Relaxed point defects in Ag2Al2Se3S (C2)

Each is one defect in a periodic cell, named by the atoms that it adds and removes. Nearby atoms may have rearranged, and its site needn't be the most stable one. Unless it was free, the lattice is the bulk crystal's, which may come from another functional.

One interstitial Al atom (Ag12Al13S6Se18, charge +2, atomic moments summing to 0.6 μB), loosely relaxed in r2SCAN:
49
Lattice="-3.3348 8.9735 -5.1742 3.3348 8.9735 5.1742 5.5535 0 -10.3734" pbc="T T T"
Se 3.282 7.383 -11.795
Se 3.342 13.33 -11.779
Ag 1.323 9.038 -11.227
Se 5.539 4.18 -10.375
Se 5.526 10.187 -10.359
Se 5.552 16.242 -10.365
Ag 3.739 5.908 -9.649
Ag 3.719 11.972 -9.496
Se 1.71 10.376 -8.94
Al 6.011 2.937 -8.402
Al 6.038 8.847 -8.449
Al 6.012 14.922 -8.425
S 4.187 7.647 -7.877
S 4.141 1.792 -7.81
S 4.185 13.751 -7.773
Al 2.406 8.867 -7.243
Al 2.375 2.925 -7.058
Al 2.339 14.832 -7.064
Se 6.731 10.255 -6.639
Se 0.553 13.308 -6.566
Se 0.632 7.47 -6.523
Ag 4.873 11.991 -6.192
Ag 4.673 5.984 -6.05
Ag -1.47 9.001 -6.066
Se 3.124 10.045 -5.26
Se 2.805 4.26 -5.166
Se 2.795 16.268 -5.193
Ag 0.807 11.324 -4.874
Ag 0.953 5.956 -4.299
Ag 6.999 8.915 -4.291
Se 5.039 7.262 -3.706
Se -1.204 10.282 -3.702
Se 4.758 13.275 -3.693
Al 3.276 2.917 -3.234
Al 3.27 8.736 -3.233
Al 2.605 11.999 -3.228
Al 3.247 15.145 -3.159
S 1.404 1.79 -2.636
S 1.384 7.732 -2.56
S 1.483 13.935 -2.412
Al -0.465 2.877 -1.956
Al -0.474 8.868 -1.923
Al -0.545 14.934 -1.906
Se 3.824 10.4 -1.501
Ag 1.836 5.903 -0.846
Ag 1.765 11.987 -0.631
Ag 4.265 8.918 0.939
Se 2.241 7.321 1.396
Se 2.251 13.4 1.506

S in place of one Ag atom (Ag11Al12S7Se18, charge +1), loosely relaxed in r2SCAN:
48
Lattice="-3.3348 8.9735 -5.1742 3.3348 8.9735 5.1742 5.5535 0 -10.3734" pbc="T T T"
Se 3.184 7.467 -11.884
Se 3.273 13.36 -11.815
S 1.763 9.523 -11.476
Se 5.496 4.252 -10.399
Se 5.554 10.177 -10.37
Ag 3.614 5.979 -9.635
Ag 3.727 11.941 -9.581
Se 1.672 10.418 -8.83
Al 6.117 2.976 -8.48
Al 5.903 14.826 -8.474
Al 6.01 8.855 -8.425
S 4.238 1.699 -7.87
S 4.141 7.702 -7.835
S 4.113 13.676 -7.771
Al 2.293 8.817 -7.131
Al 2.231 2.833 -7.048
Al 2.303 14.853 -7.048
Se 6.59 10.37 -6.654
Se 0.53 7.303 -6.612
Se 0.492 13.351 -6.592
Ag -1.473 8.921 -6.08
Ag 4.622 6.045 -5.974
Ag 4.571 11.956 -5.963
Se 2.821 4.176 -5.185
Se 2.763 10.136 -5.181
Se 2.951 16.091 -5.132
Ag 6.935 8.871 -4.518
Ag 0.951 5.931 -4.364
Ag 0.966 11.95 -4.377
Se -1.09 10.361 -3.809
Se 4.987 7.339 -3.671
Se 5.046 13.254 -3.682
Al 3.176 2.916 -3.189
Al 3.203 8.857 -3.209
Al 3.214 14.772 -3.202
S 1.333 1.748 -2.615
S 1.334 7.723 -2.588
S 1.377 13.637 -2.529
Al -0.505 2.893 -1.959
Al -0.465 8.952 -1.987
Al -0.467 14.834 -1.963
Se 3.877 10.248 -1.368
Ag 1.85 6.003 -0.794
Ag 1.899 11.902 -0.747
Se -0.013 16.164 -0.024
Ag 4.436 8.788 0.871
Se 2.264 7.366 1.457
Se 2.21 13.395 1.483

S in place of one Al atom (Ag12Al11S7Se18, charge +1), relaxed in r2SCAN:
48
Lattice="-3.3348 8.9735 -5.1742 3.3348 8.9735 5.1742 5.5535 0 -10.3734" pbc="T T T"
Se 3.307 7.38 -11.825
Se 3.308 13.388 -11.729
Ag 1.275 8.922 -11.114
Se 5.548 16.159 -10.378
Ag 3.673 5.981 -9.568
Ag 3.708 11.948 -9.513
Se 1.686 10.359 -8.909
S 5.944 2.858 -8.421
Al 6.011 8.889 -8.419
Al 6.019 14.861 -8.416
S 4.161 7.74 -7.793
S 4.167 13.723 -7.779
S 4.07 1.635 -7.748
Al 2.261 2.907 -7.125
Al 2.312 8.877 -7.142
Al 2.31 14.858 -7.136
Se 0.546 7.351 -6.631
Se 6.644 10.357 -6.632
Se 0.539 13.335 -6.631
Ag 4.613 6 -6.008
Ag -1.476 8.915 -6.006
Ag 4.616 11.945 -6.027
Se 2.796 4.193 -5.19
Se 2.791 10.176 -5.189
Se 2.75 16.152 -5.177
Ag 0.948 5.95 -4.384
Ag 7.007 8.915 -4.398
Ag 1.003 11.963 -4.373
Se -0.988 10.339 -3.797
Se 5.017 13.332 -3.755
Se 5.003 7.353 -3.739
Al 3.237 2.892 -3.234
Al 3.238 8.883 -3.231
Al 3.245 14.854 -3.233
S 1.396 1.742 -2.578
S 1.379 7.734 -2.619
S 1.397 13.706 -2.578
Al -0.466 2.872 -1.981
Al -0.439 14.883 -1.975
Al -0.447 8.875 -1.936
Se 3.856 10.339 -1.436
Ag 1.895 5.99 -0.863
Ag 1.85 11.949 -0.803
Se 0.002 4.277 -0.046
Se -0.001 10.2 -0.001
Ag 4.252 8.95 0.833
Se 2.219 7.357 1.428
Se 2.256 13.357 1.455

S in place of one Al atom (Ag12Al11S7Se18, charge +2, atomic moments summing to 0.7 μB), loosely relaxed in r2SCAN:
48
Lattice="-3.3348 8.9735 -5.1742 3.3348 8.9735 5.1742 5.5535 0 -10.3734" pbc="T T T"
Se 3.314 7.377 -11.812
Se 3.318 13.346 -11.722
Ag 1.288 8.944 -11.159
Se 5.539 16.129 -10.369
Ag 3.727 5.987 -9.578
Ag 3.719 11.932 -9.491
Se 1.675 10.358 -8.924
S 5.941 2.879 -8.434
Al 5.989 8.879 -8.399
Al 6.02 14.84 -8.401
S 4.09 1.671 -7.78
S 4.139 7.728 -7.775
S 4.153 13.712 -7.781
Al 2.276 8.866 -7.16
Al 2.257 2.949 -7.135
Al 2.301 14.867 -7.15
Se 0.506 7.355 -6.63
Se 6.608 10.349 -6.608
Se 0.51 13.355 -6.648
Ag 4.655 5.979 -6.004
Ag 4.58 11.951 -6.003
Ag -1.491 8.929 -5.94
Se 2.802 4.207 -5.192
Se 2.757 10.185 -5.201
Se 2.761 16.169 -5.199
Ag 0.96 5.955 -4.405
Ag 7.036 8.917 -4.379
Ag 1.007 11.967 -4.435
Se 5.009 7.376 -3.756
Se -0.98 10.38 -3.776
Se 5.034 13.363 -3.772
Al 3.221 2.883 -3.244
Al 3.231 8.895 -3.232
Al 3.239 14.863 -3.25
S 1.395 1.705 -2.578
S 1.365 7.745 -2.638
S 1.404 13.683 -2.594
Al -0.476 2.807 -1.987
Al -0.423 14.866 -1.984
Al -0.443 8.88 -1.907
Se 3.886 10.343 -1.442
Ag 1.888 6.03 -0.855
Ag 1.891 11.969 -0.786
Se 0.011 4.217 -0.011
Se 0.028 10.211 0.015
Ag 4.239 8.92 0.822
Se 2.199 7.345 1.443
Se 2.285 13.358 1.496

Se in place of one Ag atom (Ag11Al12S6Se19, charge +3), loosely relaxed in r2SCAN:
48
Lattice="-3.3348 8.9735 -5.1742 3.3348 8.9735 5.1742 5.5535 0 -10.3734" pbc="T T T"
Se 3.279 7.221 -11.79
Se 3.328 13.445 -11.82
Se 1.206 8.421 -11.659
Se 5.496 10.235 -10.323
Ag 3.535 11.958 -9.647
Ag 3.783 5.928 -9.39
Se 1.638 10.325 -8.945
Al 5.952 14.728 -8.523
Al 6.065 3.014 -8.431
Al 6.06 8.901 -8.388
S 4.2 1.897 -7.808
S 4.191 7.764 -7.766
S 4.12 13.626 -7.815
Al 2.261 14.789 -7.242
Al 2.296 2.918 -7.115
Al 2.344 8.942 -7.128
Se 0.593 7.394 -6.562
Se 0.52 13.32 -6.585
Se 6.644 10.324 -6.531
Ag 4.561 5.974 -6.018
Ag -1.426 8.97 -6.009
Ag 4.633 11.957 -5.997
Se 2.748 4.23 -5.151
Se 2.793 10.228 -5.17
Se 2.818 16.117 -5.221
Ag 0.897 5.932 -4.33
Ag 0.946 11.938 -4.285
Ag 7.122 8.937 -4.223
Se 4.981 7.37 -3.78
Se -1.13 10.381 -3.737
Se 5.042 13.346 -3.75
Al 3.219 2.879 -3.197
Al 3.198 8.893 -3.232
Al 3.34 14.854 -3.111
S 1.38 1.731 -2.573
S 1.306 7.751 -2.6
S 1.426 13.776 -2.606
Al -0.423 14.933 -1.964
Al -0.461 2.862 -1.912
Al -0.456 9.002 -1.933
Se 3.877 10.339 -1.444
Ag 1.87 6.012 -0.868
Ag 1.805 11.915 -0.897
Se 0.036 4.283 -0.034
Se 0.039 16.212 0.019
Ag 4.302 8.961 0.802
Se 2.283 7.401 1.399
Se 2.226 13.27 1.435

Se in place of one Ag atom (Ag11Al12S6Se19, charge +1), loosely relaxed in r2SCAN:
48
Lattice="-3.3348 8.9735 -5.1742 3.3348 8.9735 5.1742 5.5535 0 -10.3734" pbc="T T T"
Se 3.259 7.395 -11.828
Se 3.266 13.363 -11.814
Se 1.789 9.501 -11.361
Ag 3.647 5.908 -9.565
Ag 3.824 11.991 -9.591
Se 1.725 10.448 -8.839
Al 6.089 2.977 -8.475
Al 5.922 14.827 -8.454
Al 6.018 8.849 -8.414
S 4.165 1.793 -7.917
S 4.145 7.696 -7.828
S 4.121 13.692 -7.754
Al 2.219 2.871 -7.09
Al 2.297 8.793 -7.13
Al 2.288 14.855 -7.068
Se 0.514 7.309 -6.626
Se 6.606 10.358 -6.647
Se 0.508 13.316 -6.616
Ag -1.472 8.938 -6.055
Ag 4.614 6.03 -5.972
Ag 4.578 11.929 -5.985
Se 2.792 4.188 -5.197
Se 2.749 10.137 -5.199
Se 2.878 16.086 -5.134
Ag 6.97 8.886 -4.475
Ag 0.934 5.944 -4.36
Ag 0.934 11.934 -4.37
Se -1.115 10.349 -3.778
Se 4.993 7.348 -3.69
Se 4.994 13.276 -3.717
Al 3.156 2.914 -3.224
Al 3.21 8.866 -3.223
Al 3.176 14.778 -3.211
S 1.338 1.732 -2.626
S 1.349 7.73 -2.599
S 1.35 13.633 -2.533
Al -0.497 2.888 -1.96
Al -0.458 8.935 -1.969
Al -0.477 14.84 -1.95
Se 3.874 10.273 -1.397
Ag 1.884 5.998 -0.828
Ag 1.898 11.911 -0.754
Se -0.01 4.249 -0.042
Se 0.023 10.166 0.012
Se -0.005 16.165 -0.007
Ag 4.381 8.812 0.844
Se 2.252 7.35 1.453
Se 2.214 13.381 1.477

Se in place of one Ag atom (Ag11Al12S6Se19, charge +2, atomic moments summing to 0.7 μB), loosely relaxed in r2SCAN:
48
Lattice="-3.3348 8.9735 -5.1742 3.3348 8.9735 5.1742 5.5535 0 -10.3734" pbc="T T T"
Se 3.309 7.202 -11.8
Se 3.329 13.431 -11.819
Se 1.229 8.39 -11.663
Se 5.504 10.237 -10.331
Ag 3.538 11.942 -9.622
Ag 3.764 5.92 -9.366
Se 1.616 10.33 -8.932
Al 5.96 14.729 -8.528
Al 6.052 3.007 -8.43
Al 6.052 8.911 -8.393
S 4.187 1.885 -7.827
S 4.184 7.783 -7.766
S 4.126 13.639 -7.809
Al 2.269 14.798 -7.241
Al 2.307 2.922 -7.105
Al 2.332 8.951 -7.128
Se 0.587 7.396 -6.565
Se 6.665 10.329 -6.554
Se 0.519 13.343 -6.579
Ag 4.569 5.972 -6.03
Ag -1.441 8.973 -6.012
Ag 4.648 11.941 -6.009
Se 2.783 10.229 -5.164
Se 2.832 16.119 -5.218
Se 2.757 4.231 -5.148
Ag 0.891 5.935 -4.325
Ag 0.933 11.935 -4.295
Ag 7.098 8.922 -4.246
Se 4.973 7.365 -3.775
Se -1.139 10.373 -3.73
Se 5.028 13.337 -3.742
Al 3.229 2.897 -3.191
Al 3.204 8.897 -3.23
Al 3.336 14.854 -3.104
S 1.38 1.752 -2.57
S 1.317 7.759 -2.597
S 1.417 13.778 -2.613
Al -0.434 14.926 -1.967
Al -0.465 2.882 -1.92
Al -0.45 8.997 -1.93
Se 3.895 10.334 -1.439
Ag 1.864 6.018 -0.859
Ag 1.828 11.909 -0.911
Se 0.027 4.28 -0.028
Se 0.033 16.198 0.012
Ag 4.309 8.966 0.815
Se 2.282 7.408 1.409
Se 2.228 13.271 1.417

Se in place of one Al atom (Ag12Al11S6Se19, charge +1), relaxed in r2SCAN:
48
Lattice="-3.3348 8.9735 -5.1742 3.3348 8.9735 5.1742 5.5535 0 -10.3734" pbc="T T T"
Se 3.304 7.385 -11.825
Se 3.336 13.431 -11.675
Ag 1.269 8.908 -11.089
Se 5.542 10.19 -10.375
Ag 3.638 5.991 -9.558
Ag 3.718 11.938 -9.48
Se 1.692 10.357 -8.903
Se 5.972 2.869 -8.424
Al 6.012 8.885 -8.422
Al 6.021 14.873 -8.419
S 4.165 7.736 -7.792
S 4.174 13.735 -7.773
S 3.981 1.577 -7.726
Al 2.22 2.886 -7.111
Al 2.318 8.875 -7.138
Al 2.311 14.858 -7.132
Se 0.555 7.347 -6.633
Se 6.647 10.362 -6.647
Se 0.552 13.322 -6.629
Ag 4.59 6.006 -6
Ag -1.461 8.918 -6.032
Ag 4.625 11.951 -6.034
Se 2.791 4.186 -5.194
Se 2.814 10.169 -5.19
Se 2.74 16.15 -5.171
Ag 0.952 5.946 -4.39
Ag 6.984 8.906 -4.43
Ag 1.05 11.978 -4.371
Se -0.91 10.305 -3.811
Se 4.995 7.345 -3.731
Se 5.009 13.32 -3.748
Al 3.241 2.89 -3.237
Al 3.236 8.877 -3.227
Al 3.249 14.854 -3.233
S 1.395 1.749 -2.584
S 1.387 7.714 -2.619
S 1.395 13.721 -2.576
Al -0.474 2.881 -2.016
Al -0.421 14.913 -1.96
Al -0.433 8.853 -1.93
Se 3.806 10.334 -1.422
Ag 1.933 5.989 -0.863
Ag 1.813 11.956 -0.812
Se -0.021 4.327 -0.115
Se 0.009 16.189 0.004
Ag 4.249 8.951 0.837
Se 2.22 7.355 1.43
Se 2.246 13.366 1.426

Ag in place of one S atom (Ag13Al12S5Se18, charge +1), relaxed in r2SCAN:
48
Lattice="-3.3348 8.9735 -5.1742 3.3348 8.9735 5.1742 5.5535 0 -10.3734" pbc="T T T"
Se 3.308 7.417 -11.915
Se 3.267 13.394 -11.822
Ag 1.414 8.601 -10.697
Se 5.504 4.225 -10.364
Se 5.539 10.202 -10.379
Ag 3.682 6.073 -9.633
Ag 3.727 12.004 -9.609
Se 1.72 10.417 -8.888
Al 6.015 14.835 -8.454
Al 5.963 2.936 -8.408
Al 6.008 8.894 -8.434
Ag 4.153 1.227 -7.811
S 4.167 7.746 -7.782
S 4.166 13.722 -7.781
Al 2.367 2.939 -7.148
Al 2.325 8.892 -7.128
Al 2.32 14.834 -7.101
Se 6.613 10.415 -6.669
Se 0.558 7.366 -6.614
Se 0.497 13.367 -6.635
Ag -1.381 9.019 -5.996
Ag 4.664 6.083 -5.926
Ag 4.607 12.007 -5.95
Se 2.839 4.228 -5.197
Se 2.796 10.203 -5.184
Se 2.657 16.124 -5.117
Ag 6.905 8.558 -4.9
Ag 0.982 5.972 -4.353
Ag 0.928 11.939 -4.418
Se -1.131 10.405 -3.736
Se 5.067 13.396 -3.736
Se 5.02 7.418 -3.637
Al 3.224 2.918 -3.237
Al 3.22 8.946 -3.207
Al 3.23 14.832 -3.18
S 1.39 1.76 -2.595
S 1.388 7.773 -2.595
S 1.39 13.648 -2.597
Al -0.447 8.941 -1.979
Al -0.449 14.828 -2.009
Al -0.443 2.916 -1.949
Se 3.907 10.408 -1.449
Ag 1.801 5.98 -0.833
Ag 1.847 11.945 -0.771
Se 0.132 16.117 -0.072
Ag 4.164 9.015 0.807
Se 2.222 7.367 1.43
Se 2.281 13.365 1.45

Ag in place of one S atom (Ag13Al12S5Se18, charge +3), loosely relaxed in r2SCAN:
48
Lattice="-3.3348 8.9735 -5.1742 3.3348 8.9735 5.1742 5.5535 0 -10.3734" pbc="T T T"
Se 3.462 7.287 -11.822
Se 3.377 13.257 -11.761
Ag 1.562 8.395 -10.583
Se 5.475 4.243 -10.336
Ag 3.467 2.602 -9.537
Ag 3.515 6.136 -9.428
Ag 3.814 11.897 -9.431
Se 1.713 10.387 -8.939
Al 6.005 8.847 -8.507
Al 6.031 14.867 -8.427
S 4.178 13.753 -7.758
S 4.169 7.819 -7.708
Al 2.275 8.941 -7.117
Al 2.308 14.861 -7.124
Se 6.657 10.445 -6.788
Al 1.478 3.359 -6.708
Se 0.587 7.302 -6.628
Se 0.563 13.308 -6.587
Ag -1.457 8.834 -6.298
Ag 4.817 6.037 -6.066
Ag 4.465 11.932 -6.04
Se 2.904 4.313 -5.153
Se 2.621 16.198 -5.169
Se 2.666 10.263 -5.136
Ag 6.785 8.66 -4.935
Ag 0.981 5.985 -4.297
Ag 0.62 11.883 -4.297
Se -1.244 10.108 -3.84
Se 4.975 7.354 -3.724
Se 4.915 13.358 -3.659
Al 3.224 8.911 -3.26
Al 3.273 2.92 -3.236
Al 3.093 14.927 -3.247
S 1.425 1.807 -2.603
S 1.418 7.76 -2.588
S 1.373 13.619 -2.553
Al -0.388 2.969 -2.028
Al -0.402 8.899 -1.927
Al -0.439 14.837 -1.869
Se 4.083 10.152 -1.364
Ag 1.958 6.001 -0.897
Ag 2.18 11.854 -0.828
Se 0.101 10.25 -0.039
Se 0.062 16.193 0.002
Ag 4.118 8.892 1.086
Se 2.268 13.375 1.38
Se 2.17 7.244 1.465
Al 1.317 3.275 1.684

Ag in place of one S atom (Ag13Al12S5Se18, charge -1), relaxed in r2SCAN:
48
Lattice="-3.3348 8.9735 -5.1742 3.3348 8.9735 5.1742 5.5535 0 -10.3734" pbc="T T T"
Se 3.076 7.558 -11.971
Ag 0.249 9.553 -10.476
Se 5.44 15.98 -10.491
Se 5.311 10.027 -10.419
Ag 3.576 6.018 -9.814
Ag 3.755 12.181 -9.844
Al 5.995 2.522 -8.845
Se 1.841 10.521 -8.673
Se 1.847 4.253 -8.593
Al 5.935 8.804 -8.472
Al 5.965 14.868 -8.431
Ag 4.159 1.181 -7.769
S 4.166 7.568 -7.778
S 4.171 13.622 -7.781
Al 2.395 8.809 -7.092
Al 2.383 14.878 -7.131
Se 6.483 4.248 -6.976
Se 6.504 10.508 -6.889
Al 2.33 2.556 -6.722
Se 0.518 7.395 -6.641
Se 0.535 13.471 -6.547
Ag -1.53 8.892 -5.913
Ag 4.784 6.021 -5.74
Ag 4.588 12.162 -5.729
Ag 8.048 9.517 -5.054
Se 3.014 10.032 -5.141
Se 2.903 15.994 -5.074
Se 2.836 4.247 -5.034
Ag 1.378 11.975 -4.541
Ag 1.001 6.01 -4.435
Se -0.719 10.42 -3.872
Se 5.276 7.574 -3.59
Al 3.266 2.951 -3.089
Al 3.285 8.839 -3.083
Al 3.325 14.7 -3.111
S 1.397 1.73 -2.599
S 1.399 7.669 -2.589
S 1.391 13.625 -2.6
Al -0.477 2.938 -2.111
Al -0.495 8.83 -2.104
Al -0.547 14.688 -2.081
Se 3.494 10.434 -1.317
Ag 1.763 5.99 -0.747
Ag 1.381 11.97 -0.662
Se -0.061 4.219 -0.154
Ag 4.287 8.886 0.717
Se 2.25 13.455 1.348
Se 2.254 7.385 1.451

Ag in place of one S atom (Ag13Al12S5Se18, charge -3), loosely relaxed in r2SCAN:
48
Lattice="-3.3348 8.9735 -5.1742 3.3348 8.9735 5.1742 5.5535 0 -10.3734" pbc="T T T"
Se 3.081 7.596 -11.978
Se 5.47 4.37 -10.389
Ag 0.118 9.598 -10.368
Se 5.427 9.97 -10.416
Se 5.494 16.011 -10.448
Ag 3.976 12.179 -9.85
Ag 3.442 6.053 -9.79
Al 5.997 2.5 -8.879
Se 2.107 10.499 -8.727
Se 1.773 4.264 -8.638
Al 5.937 8.782 -8.429
Al 5.987 14.867 -8.407
Ag 4.17 1.185 -7.767
S 4.198 7.502 -7.767
S 4.181 13.651 -7.777
Al 2.448 8.795 -7.152
Al 2.318 14.809 -7.168
Se 6.569 4.243 -6.931
Se 6.311 10.507 -6.841
Se 0.525 13.275 -6.798
Se 0.512 7.431 -6.723
Al 2.358 2.488 -6.64
Ag 4.867 5.99 -5.751
Ag -1.412 8.982 -5.794
Ag 4.369 12.156 -5.698
Se 2.817 4.367 -5.142
Ag 8.169 9.633 -5.146
Se 2.917 9.957 -5.139
Se 2.777 15.986 -5.147
Ag 1.416 12.089 -4.639
Ag 0.859 5.999 -4.504
Se -0.613 10.501 -3.751
Se 5.254 7.562 -3.586
Al 3.218 2.666 -3.493
Al 3.304 14.738 -3.196
Al 3.245 8.8 -3.089
S 1.399 7.572 -2.578
S 1.396 13.654 -2.595
S 1.332 1.727 -2.496
Al -0.444 8.81 -2.092
Al -0.518 14.73 -2.033
Al -0.515 2.843 -1.792
Se 3.408 10.51 -1.45
Ag 1.957 5.88 -0.731
Ag 1.377 12.074 -0.564
Ag 4.162 9.099 0.694
Se 2.286 7.399 1.473
Se 2.253 13.378 1.539

Ag in place of one S atom (Ag13Al12S5Se18, charge +2, atomic moments summing to 0.6 μB), loosely relaxed in r2SCAN:
48
Lattice="-3.3348 8.9735 -5.1742 3.3348 8.9735 5.1742 5.5535 0 -10.3734" pbc="T T T"
Se 3.342 7.397 -11.953
Se 3.235 13.373 -11.779
Ag 1.474 8.416 -10.584
Se 5.523 4.242 -10.403
Se 5.535 10.187 -10.356
Ag 3.679 6.179 -9.656
Ag 3.736 11.997 -9.56
Ag 3.68 2.402 -9.182
Se 1.691 4.552 -8.874
Se 1.739 10.376 -8.927
Al 6.013 14.807 -8.454
Al 6.135 2.99 -8.442
Al 5.982 8.84 -8.439
S 4.164 7.727 -7.725
S 4.186 13.687 -7.725
Al 2.211 3.011 -7.109
Al 2.306 8.892 -7.135
Al 2.321 14.816 -7.111
Se 6.658 10.425 -6.701
Se 0.494 13.334 -6.654
Se 0.53 7.37 -6.606
Ag -1.451 8.963 -5.971
Ag 4.645 6.083 -5.865
Ag 4.682 12.002 -5.822
Se 2.858 4.198 -5.186
Se 2.802 10.212 -5.198
Se 2.59 16.142 -5.138
Ag 6.937 8.652 -4.81
Ag 1.007 5.971 -4.378
Ag 0.934 11.929 -4.448
Se -1.098 10.374 -3.745
Se 5.045 7.42 -3.633
Al 3.247 2.855 -3.246
Al 3.233 8.933 -3.235
Al 3.099 14.899 -3.178
S 1.414 1.705 -2.598
S 1.399 7.776 -2.623
S 1.345 13.616 -2.591
Al -0.385 2.917 -2.027
Al -0.425 8.924 -1.961
Al -0.479 14.805 -1.987
Se 3.865 10.403 -1.459
Ag 1.878 6.015 -0.878
Ag 1.818 11.928 -0.759
Se 0.079 16.092 -0.059
Ag 4.111 9.017 0.787
Se 2.197 7.328 1.431
Se 2.306 13.37 1.409

Ag in place of one S atom (Ag13Al12S5Se18, charge -2, atomic moments summing to 0.5 μB), relaxed in r2SCAN:
48
Lattice="-3.3348 8.9735 -5.1742 3.3348 8.9735 5.1742 5.5535 0 -10.3734" pbc="T T T"
Se 3.072 7.567 -11.985
Se 5.477 4.263 -10.485
Ag 0.206 9.587 -10.451
Se 5.448 15.99 -10.475
Se 5.329 10.008 -10.425
Ag 3.521 6.024 -9.816
Ag 3.807 12.174 -9.845
Al 5.979 2.508 -8.841
Se 1.907 10.512 -8.676
Se 1.82 4.251 -8.595
Al 5.926 8.8 -8.468
Al 5.964 14.863 -8.433
Ag 4.158 1.158 -7.786
S 4.169 7.547 -7.78
S 4.168 13.625 -7.78
Al 2.409 8.799 -7.096
Al 2.372 14.864 -7.129
Se 6.513 4.248 -6.968
Se 6.429 10.512 -6.887
Al 2.348 2.513 -6.72
Se 0.518 7.398 -6.65
Se 0.532 13.422 -6.604
Ag -1.483 8.932 -5.891
Ag 4.815 6.022 -5.741
Ag 4.53 12.169 -5.715
Se 2.855 4.266 -5.077
Ag 8.125 9.58 -5.112
Se 3.002 10.009 -5.138
Se 2.885 15.993 -5.089
Ag 1.399 11.999 -4.555
Ag 0.969 5.97 -4.45
Se -0.679 10.456 -3.833
Se 5.264 7.571 -3.576
Al 3.269 2.901 -3.183
Al 3.266 8.828 -3.077
Al 3.32 14.709 -3.133
S 1.391 1.74 -2.594
S 1.391 7.634 -2.594
S 1.39 13.644 -2.598
Al -0.485 8.825 -2.111
Al -0.541 14.707 -2.058
Al -0.487 2.9 -2.008
Se 3.454 10.46 -1.356
Ag 1.81 5.967 -0.737
Ag 1.372 12.003 -0.637
Ag 4.262 8.935 0.701
Se 2.249 13.421 1.413
Se 2.263 7.397 1.461

Ag in place of one Se atom (Ag13Al12S6Se17, charge +1), relaxed in r2SCAN:
48
Lattice="-3.3348 8.9735 -5.1742 3.3348 8.9735 5.1742 5.5535 0 -10.3734" pbc="T T T"
Se 3.322 7.363 -11.831
Ag 3.178 13.301 -11.441
Ag 1.25 8.908 -11.277
Ag 3.707 5.925 -9.583
Ag 3.81 11.695 -9.128
Se 1.649 10.277 -8.963
Al 6.074 14.879 -8.454
Al 6.065 2.964 -8.409
Al 6.031 8.885 -8.417
S 4.163 13.767 -7.869
S 4.215 1.794 -7.783
S 4.166 7.713 -7.825
Al 2.324 2.897 -7.197
Al 2.296 8.837 -7.154
Al 2.305 14.878 -7.147
Se 0.553 13.34 -6.661
Se 0.514 7.333 -6.627
Se 6.651 10.376 -6.648
Ag 4.603 11.976 -6.095
Ag -1.494 8.961 -5.996
Ag 4.35 6.17 -5.877
Se 2.872 4.161 -5.22
Se 2.793 10.181 -5.236
Se 2.762 16.159 -5.188
Ag 1.026 5.934 -4.386
Ag 7.118 9.002 -4.387
Ag 0.938 11.92 -4.406
Se 4.996 13.337 -3.786
Se 5.072 7.447 -3.714
Se -1.098 10.373 -3.726
Al 3.258 2.867 -3.227
Al 3.235 8.926 -3.245
Al 3.213 14.842 -3.239
S 1.391 1.739 -2.618
S 1.392 7.762 -2.63
S 1.347 13.683 -2.624
Al -0.437 2.908 -1.95
Al -0.463 8.887 -1.963
Al -0.508 14.818 -1.988
Se 3.887 10.372 -1.457
Ag 1.873 5.987 -0.895
Ag 1.885 11.987 -0.836
Se 0.05 4.233 -0.005
Se 0.029 10.208 -0.009
Se -0.013 16.143 -0.043
Ag 4.225 8.933 0.79
Se 2.205 7.33 1.423
Se 2.293 13.358 1.435

Ag in place of one Se atom (Ag13Al12S6Se17, charge +3), loosely relaxed in r2SCAN:
48
Lattice="-3.3348 8.9735 -5.1742 3.3348 8.9735 5.1742 5.5535 0 -10.3734" pbc="T T T"
Se 3.311 7.292 -11.751
Ag 1.318 8.789 -11.018
Se 5.467 4.173 -10.37
Se 5.345 16.302 -10.289
Ag 3.613 5.947 -9.451
Ag 3.834 11.707 -9.134
Al 5.629 2.266 -9.049
Se 1.652 10.325 -8.888
Al 5.961 8.889 -8.371
Al 6.024 14.906 -8.423
S 4.136 13.792 -7.872
S 4.122 7.735 -7.757
S 4.208 1.714 -7.482
Al 2.307 14.93 -7.164
Al 2.262 2.857 -7.1
Al 2.279 8.896 -7.098
Se 6.61 10.437 -6.687
Se 0.514 13.42 -6.703
Se 0.542 7.309 -6.617
Ag -1.616 8.752 -6.262
Ag 4.485 11.971 -6.142
Ag 4.087 6.321 -5.702
Se 2.844 4.153 -5.195
Se 2.753 10.195 -5.139
Se 2.727 16.136 -5.133
Ag 1.029 12.08 -4.541
Ag 1.148 6 -4.367
Ag 7.019 9.329 -4.334
Se -1.028 4.53 -3.758
Se -1.107 10.254 -3.841
Se 5.023 13.205 -3.788
Se 5.11 7.555 -3.686
Al 3.372 14.806 -3.264
Al 3.24 2.883 -3.221
Al 3.226 8.934 -3.156
S 1.349 1.771 -2.604
S 1.376 7.76 -2.581
S 1.408 13.842 -2.521
Ag -0.297 12.001 -2.061
Al 0.221 15.687 -2.122
Al -0.493 2.977 -2.043
Al -0.522 8.791 -1.948
Se 3.897 10.281 -1.299
Ag 1.767 5.882 -0.967
Ag 2.105 11.988 -0.646
Se -0.02 10.191 -0.031
Ag 4.151 8.755 1.039
Se 2.012 7.221 1.391
